Relaxed surfaces of Cu6ZnFe2Sn3S12 (I-4)

Miller indices refer to the conventional cell with roughly a = 5.4 Å, c = 32.7 Å. A slab's termination, or an adsorbate's site, needn't be the most stable one. Unless it was free, the lattice is the bulk crystal's, which may come from another functional.

A (106) slab (36 Cu, 12 Fe, 72 S, 18 Sn and 6 Zn atoms, net moment 0.5 μB), relaxed in r2SCAN with the first 48 atoms held:
144
Lattice="5.387 0 0 0 45.9832 0 0 0 24.0356" pbc="T T F"
S 4.086 0.341 11.03
S 3.957 4.08 10.99
S 4.103 15.666 11.045
S 3.973 19.415 10.978
S 4.1 30.988 11.044
S 3.97 34.741 10.972
Cu 2.694 2.165 11.056
Cu 2.694 5.996 11.055
S 3.98 7.902 11.139
Fe 2.694 9.827 11.054
S 4.11 11.661 11.061
Sn 2.694 13.661 11.056
Cu 2.694 17.496 11.058
Cu 2.694 21.325 11.056
S 3.994 23.216 11.148
Zn 2.694 25.157 11.056
S 4.124 27.007 11.055
Sn 2.694 28.987 11.054
Cu 2.694 32.818 11.053
Cu 2.694 36.653 11.056
S 3.978 38.559 11.145
Fe 2.694 40.487 11.058
S 4.107 42.322 11.063
Sn 2.694 44.318 11.057
S 1.277 9.856 12.887
S 1.393 21.44 12.945
S 1.263 25.178 12.905
S 1.28 40.513 12.893
Zn 0 0.272 12.971
S 1.43 2.122 12.971
Sn 0 4.102 12.97
S 1.407 6.103 12.959
Cu 0 7.933 12.969
Cu 0 11.768 12.971
Fe 0 15.602 12.974
S 1.414 17.438 12.978
Sn 0 19.433 12.973
Cu 0 23.263 12.971
Cu 0 27.095 12.971
Fe 0 30.925 12.969
S 1.417 32.759 12.977
Sn 0 34.759 12.971
S 1.409 36.764 12.961
Cu 0 38.594 12.974
Cu 0 42.424 12.972
S 1.284 13.674 13.061
S 1.287 29 13.055
S 1.301 44.314 13.064
Sn 2.425 17.361 6.847
Sn 2.436 32.798 6.841
Sn 2.466 2.178 6.87
S 4.119 11.707 7.045
S 3.967 7.965 7.124
S 4.029 27.058 7.14
S 3.966 38.602 7.127
S 4.127 42.409 7.07
S 4.142 0.223 7.21
S 4.098 4.115 7.151
S 4.102 15.472 7.209
S 3.945 23.171 7.165
S 4.121 30.953 7.212
S 4.11 19.297 7.303
S 4.117 34.736 7.294
Zn 3.109 29.004 7.62
Cu 3.078 5.995 7.722
Cu 3.111 25.168 7.696
Fe 3.194 44.276 7.693
Cu 3.063 9.933 7.769
Fe 3.185 13.532 7.83
Cu 3.111 21.2 7.799
Cu 3.112 36.642 7.782
Cu 3.098 40.592 7.753
Zn 5.342 3.947 9.043
Cu 5.253 11.745 8.972
Cu 5.28 27.1 8.998
Cu 5.278 42.433 9.008
Cu 5.385 0.306 9.1
Sn 5.345 7.874 9.068
S 1.241 13.63 9.09
Cu 5.352 15.614 9.08
Fe 0 19.272 9.116
Sn 5.359 23.233 9.091
S 1.365 25.266 9.118
S 1.256 29.008 9.085
Cu 5.383 30.993 9.094
Fe 0.001 34.651 9.107
Sn 5.341 38.582 9.071
S 1.296 44.3 9.054
S 1.356 2.125 9.211
S 1.38 5.898 9.174
S 1.34 9.929 9.189
S 1.327 17.439 9.236
S 1.353 21.173 9.181
S 1.334 32.832 9.239
S 1.363 36.545 9.18
S 1.361 40.604 9.165
S 4.022 15.587 14.735
S 4.028 30.929 14.739
S 3.996 0.304 14.822
S 4.046 7.865 14.841
S 4.053 11.907 14.836
S 4.039 27.239 14.827
S 4.011 42.553 14.824
Cu 2.645 2.15 14.938
Sn 2.647 9.899 14.934
Cu 2.642 13.782 14.937
Cu 2.664 17.417 14.935
S 4.07 23.19 14.856
Sn 2.678 25.203 14.915
Cu 2.648 29.118 14.93
Cu 2.663 32.739 14.93
S 4.077 38.458 14.861
Sn 2.697 40.485 14.905
Cu 2.658 44.456 14.945
S 3.979 4.086 15.003
Fe 2.658 6.002 14.95
S 3.995 19.355 14.982
Zn 2.605 21.325 15.025
S 3.961 34.7 14.972
Fe 2.65 36.628 14.965
Cu 0.398 7.903 16.215
Fe 0.476 11.825 16.232
Fe 0.475 27.189 16.208
Cu 0.467 34.681 16.249
Cu 0.445 38.57 16.231
Cu 0.485 4.036 16.274
Cu 0.442 19.342 16.343
Cu 0.367 23.243 16.302
Zn 0.351 42.54 16.314
S 1.378 6.009 16.725
S 1.36 36.641 16.731
S 1.411 17.436 16.794
S 1.22 21.317 16.811
S 1.462 29.067 16.847
S 1.471 32.818 16.825
S 1.501 2.201 16.886
S 1.299 9.822 16.948
S 1.451 13.712 16.852
S 1.312 25.186 16.918
S 1.308 40.53 16.884
S 1.461 44.377 16.876
Sn 5.256 0.35 17.036
Sn 5.119 15.606 17.146
Sn 5.177 30.995 17.118

A (106) slab (36 Cu, 12 Fe, 72 S, 18 Sn and 6 Zn atoms, net moment 1.1 μB), relaxed in r2SCAN with the first 48 atoms held:
144
Lattice="5.387 0 0 0 45.9832 0 0 0 24.0356" pbc="T T F"
S 4.086 0.341 11.03
S 3.957 4.08 10.99
S 4.103 15.666 11.045
S 3.973 19.415 10.978
S 4.1 30.988 11.044
S 3.97 34.741 10.972
Cu 2.694 2.165 11.056
Cu 2.694 5.996 11.055
S 3.98 7.902 11.139
Fe 2.694 9.827 11.054
S 4.11 11.661 11.061
Sn 2.694 13.661 11.056
Cu 2.694 17.496 11.058
Cu 2.694 21.325 11.056
S 3.994 23.216 11.148
Zn 2.694 25.157 11.056
S 4.124 27.007 11.055
Sn 2.694 28.987 11.054
Cu 2.694 32.818 11.053
Cu 2.694 36.653 11.056
S 3.978 38.559 11.145
Fe 2.694 40.487 11.058
S 4.107 42.322 11.063
Sn 2.694 44.318 11.057
S 1.277 9.856 12.887
S 1.393 21.44 12.945
S 1.263 25.178 12.905
S 1.28 40.513 12.893
Zn 0 0.272 12.971
S 1.43 2.122 12.971
Sn 0 4.102 12.97
S 1.407 6.103 12.959
Cu 0 7.933 12.969
Cu 0 11.768 12.971
Fe 0 15.602 12.974
S 1.414 17.438 12.978
Sn 0 19.433 12.973
Cu 0 23.263 12.971
Cu 0 27.095 12.971
Fe 0 30.925 12.969
S 1.417 32.759 12.977
Sn 0 34.759 12.971
S 1.409 36.764 12.961
Cu 0 38.594 12.974
Cu 0 42.424 12.972
S 1.284 13.674 13.061
S 1.287 29 13.055
S 1.301 44.314 13.064
Sn 2.421 17.398 6.848
Sn 2.437 32.779 6.842
Sn 2.45 2.156 6.883
S 3.953 7.934 7.14
S 4.074 11.728 7.084
S 4.043 27.056 7.123
S 3.958 38.573 7.134
S 4.04 42.42 7.124
S 4.126 0.233 7.198
S 4.099 4.085 7.152
S 4.106 15.516 7.2
S 3.949 23.183 7.159
S 4.125 30.941 7.209
S 4.112 19.322 7.299
S 4.121 34.715 7.29
Zn 3.116 28.988 7.629
Cu 3.082 5.954 7.725
Cu 3.109 25.178 7.698
Cu 3.1 40.552 7.748
Cu 3.076 9.902 7.756
Fe 3.179 13.585 7.825
Cu 3.106 21.221 7.799
Cu 3.111 36.613 7.789
Fe 3.182 44.308 7.822
Zn 5.341 3.942 9.046
Cu 5.252 11.749 8.987
Cu 5.283 27.095 8.988
Cu 5.263 42.418 9.004
Cu 5.357 0.323 9.086
Sn 5.354 7.88 9.073
S 1.238 13.641 9.087
Cu 5.35 15.625 9.08
Fe 5.384 19.285 9.118
Sn 5.356 23.241 9.089
S 1.366 25.27 9.12
S 1.258 29.003 9.081
Cu 5.384 30.983 9.091
Fe 5.384 34.64 9.109
Sn 5.345 38.576 9.075
S 1.241 44.311 9.079
S 1.351 2.118 9.231
S 1.381 5.893 9.175
S 1.348 9.936 9.175
S 1.325 17.453 9.238
S 1.352 21.182 9.182
S 1.332 32.824 9.239
S 1.361 36.536 9.183
S 1.364 40.603 9.165
S 4.02 15.597 14.743
S 4.025 30.937 14.745
S 4.006 0.291 14.822
S 4.047 7.862 14.843
S 4.053 11.912 14.835
S 4.037 27.243 14.828
S 4.01 42.56 14.82
Cu 2.652 2.103 14.924
Fe 2.656 5.998 14.95
Sn 2.651 9.901 14.932
Cu 2.643 13.79 14.934
Cu 2.667 17.427 14.927
S 4.072 23.193 14.856
Sn 2.678 25.203 14.915
Cu 2.647 29.121 14.931
Cu 2.657 32.75 14.933
S 4.073 38.458 14.856
Sn 2.702 40.494 14.907
S 3.97 4.078 14.993
S 3.996 19.366 14.983
Zn 2.603 21.33 15.027
S 3.966 34.708 14.976
Fe 2.647 36.629 14.965
Cu 2.649 44.472 14.954
Cu 0.397 7.919 16.218
Fe 0.481 11.835 16.221
Fe 0.473 27.194 16.206
Cu 0.44 38.567 16.226
Cu 0.47 4.053 16.273
Cu 0.444 19.355 16.343
Cu 0.367 23.246 16.303
Cu 0.476 34.678 16.252
Zn 0.351 42.553 16.32
S 1.365 6.019 16.718
S 1.359 36.643 16.733
S 1.453 2.186 16.822
S 1.454 13.718 16.85
S 1.421 17.451 16.792
S 1.232 21.326 16.821
S 1.462 29.071 16.85
S 1.474 32.818 16.836
S 1.304 9.834 16.948
S 1.31 25.191 16.915
S 1.301 40.53 16.873
S 1.448 44.389 16.874
Sn 5.185 0.338 17.12
Sn 5.131 15.623 17.133
Sn 5.175 30.996 17.113

A (110) slab (36 Cu, 12 Fe, 72 S, 18 Sn and 6 Zn atoms, net moment 0.1 μB), relaxed in r2SCAN with the first 72 atoms held:
144
Lattice="7.6184 0 0 0 32.7067 0 0 0 25.7602" pbc="T T F"
S 0.091 15.038 10.949
S 3.901 31.391 10.949
Cu 1.905 2.725 10.975
Sn 5.714 2.723 10.975
S 0.09 4.139 10.97
S 3.72 4.139 10.98
Sn 1.905 8.177 10.975
Cu 5.714 8.177 10.975
S 3.903 9.596 10.97
S 7.525 9.596 10.981
Cu 1.905 13.629 10.975
Sn 5.714 13.63 10.975
S 3.718 15.038 11.002
Sn 1.905 19.077 10.975
Cu 5.714 19.078 10.975
S 3.899 20.492 10.97
S 7.529 20.492 10.98
Cu 1.905 24.53 10.975
Sn 5.714 24.53 10.975
S 0.094 25.949 10.97
S 3.715 25.949 10.981
Sn 1.905 29.983 10.975
Cu 5.714 29.982 10.975
S 7.527 31.391 11.002
S 1.878 1.315 12.789
S 5.709 6.758 12.786
S 1.9 12.214 12.79
S 5.688 17.669 12.789
S 1.899 23.111 12.786
S 5.709 28.568 12.79
Cu 0 0 12.88
Zn 3.809 0 12.88
Fe 0 5.448 12.88
Cu 3.809 5.447 12.88
Cu 0 10.906 12.88
Fe 3.809 10.905 12.88
Zn 0 16.353 12.88
Cu 3.809 16.353 12.88
Cu 0 21.801 12.88
Fe 3.809 21.802 12.88
Fe 0 27.258 12.88
Cu 3.809 27.259 12.88
S 5.74 1.315 12.972
S 1.91 6.758 12.974
S 5.719 12.214 12.97
S 1.931 17.669 12.972
S 5.719 23.111 12.974
S 1.91 28.568 12.97
Sn 1.905 2.723 14.785
Cu 5.714 2.725 14.785
S 3.899 4.139 14.78
S 7.529 4.139 14.79
Cu 1.905 8.177 14.785
Sn 5.714 8.177 14.785
S 0.094 9.596 14.779
S 3.715 9.596 14.79
Sn 1.905 13.63 14.785
Cu 5.714 13.629 14.785
S 3.901 15.038 14.758
S 7.527 15.038 14.811
Cu 1.905 19.078 14.785
Sn 5.714 19.077 14.785
S 0.09 20.492 14.78
S 3.72 20.492 14.79
Sn 1.905 24.53 14.785
Cu 5.714 24.53 14.785
S 3.903 25.949 14.779
S 7.525 25.949 14.79
Cu 1.905 29.982 14.785
Sn 5.714 29.983 14.785
S 0.091 31.391 14.758
S 3.718 31.391 14.811
Sn 5.714 19.068 6.676
Sn 1.891 24.335 6.821
S 3.859 20.682 7.044
S 0.035 25.992 7.095
S 0.1 20.613 7.226
Sn 5.573 30.138 7.214
S 7.613 31.462 7.177
S 3.896 25.944 7.28
S 3.624 31.567 7.27
Cu 2.046 19.629 7.672
Cu 5.836 24.939 7.716
Cu 1.833 30.386 7.745
S 1.918 17.702 8.907
S 5.685 1.383 9.005
S 1.856 6.817 8.977
S 5.719 6.987 9.004
S 5.668 12.272 8.981
S 1.916 12.453 8.985
S 5.77 17.827 9.021
Cu 3.735 21.767 9.005
S 5.672 23.071 8.991
Cu 7.556 27.189 8.992
Fe 3.805 27.25 9.044
S 1.855 28.51 8.987
Zn 0.071 0.166 9.07
Cu 3.728 0.187 9.095
S 1.916 1.463 9.097
Fe 0.03 21.84 9.061
S 1.882 23.142 9.175
S 5.694 28.561 9.183
Zn 3.92 16.709 9.487
Cu 7.61 16.733 9.533
Cu 7.508 5.896 9.627
Fe 3.893 5.988 9.64
Cu 3.693 11.356 9.633
Fe 0.097 11.452 9.646
Cu 3.919 22.249 16.133
Fe 7.535 22.342 16.12
Cu 0.116 27.709 16.127
Fe 3.712 27.805 16.114
Cu 3.818 0.38 16.227
Zn 7.507 0.356 16.274
S 1.927 6.788 16.585
S 5.734 12.208 16.577
S 5.657 1.473 16.74
Fe 3.78 5.486 16.699
Fe 0.004 10.897 16.716
Cu 0.082 16.541 16.666
Zn 3.738 16.519 16.69
S 1.893 17.816 16.663
Cu 0.074 5.413 16.755
S 5.756 6.718 16.769
Cu 3.871 10.835 16.769
S 1.955 12.157 16.773
S 5.743 17.736 16.755
S 1.953 23.17 16.783
S 5.709 23.34 16.756
S 5.76 28.625 16.779
S 1.893 28.807 16.775
S 1.891 1.348 16.853
Cu 5.591 8.586 18.044
Cu 1.976 14.033 18.016
Cu 1.763 3.276 18.088
S 3.709 4.26 18.534
S 7.532 9.591 18.48
Sn 5.855 13.784 18.547
S 0.185 15.214 18.49
S 3.815 15.109 18.583
S 7.569 4.329 18.716
S 3.774 9.638 18.666
Sn 1.918 7.981 18.939
Sn 5.714 2.714 19.085
